Relaxed structures: Gd3GaO

In Gd3GaO, one Ga atom in 6 was replaced by Al or Cd. All runs used one cell of 30 atoms, in which the atoms and the lattice relaxed.

Gd3GaO (C222), spin-polarized, relaxed in PBEsol:
{"group": "C222", "cell": {"a": 6.642, "b": 6.645, "c": 4.696}, "sites": [["Ga", "2a", 0, 0, 0], ["Gd", "2b", 0, 0.5, 0], ["Gd", "4k", 0.25, 0.25, 0.5014], ["O", "2c", 0, 0.5, 0.5]]}

Al substituting for Ga in Gd3GaO (C222), 1 in 6, spin-polarized, relaxed in PBEsol:
{"group": "C222", "cell": {"a": 6.652, "b": 19.945, "c": 9.402}, "sites": [["Al", "2a", 0, 0, 0], ["Ga", "2d", 0, 0, 0.5], ["Ga", "4g", 0, 0.3332, 0], ["Ga", "4h", 0, 0.3331, 0.5], ["Gd", "2b", 0, 0.5, 0], ["Gd", "2c", 0, 0.5, 0.5], ["Gd", "4g", 0, 0.167, 0], ["Gd", "4h", 0, 0.1669, 0.5], ["Gd", "4k", 0.25, 0.25, 0.2508], ["Gd", "4k", 0.25, 0.25, 0.7505], ["Gd", "8l", 0.2497, 0.4165, 0.2499], ["Gd", "8l", 0.2497, 0.4165, 0.7487], ["O", "4j", 0, 0.5, 0.2503], ["O", "8l", 0, 0.1668, 0.7499]]}

Cd substituting for Ga in Gd3GaO (C222), 1 in 6, spin-polarized, relaxed in PBEsol:
{"group": "C222", "cell": {"a": 6.662, "b": 19.984, "c": 9.419}, "sites": [["Cd", "2a", 0, 0, 0], ["Ga", "2d", 0, 0, 0.5], ["Ga", "4g", 0, 0.3333, 0], ["Ga", "4h", 0, 0.3333, 0.5], ["Gd", "2b", 0, 0.5, 0], ["Gd", "2c", 0, 0.5, 0.5], ["Gd", "4g", 0, 0.1684, 0], ["Gd", "4h", 0, 0.1672, 0.5], ["Gd", "4k", 0.25, 0.25, 0.2515], ["Gd", "4k", 0.25, 0.25, 0.7503], ["Gd", "8l", 0.248, 0.4158, 0.2521], ["Gd", "8l", 0.2484, 0.4159, 0.7462], ["O", "4j", 0, 0.5, 0.25], ["O", "8l", 0.0001, 0.1667, 0.2498]]}
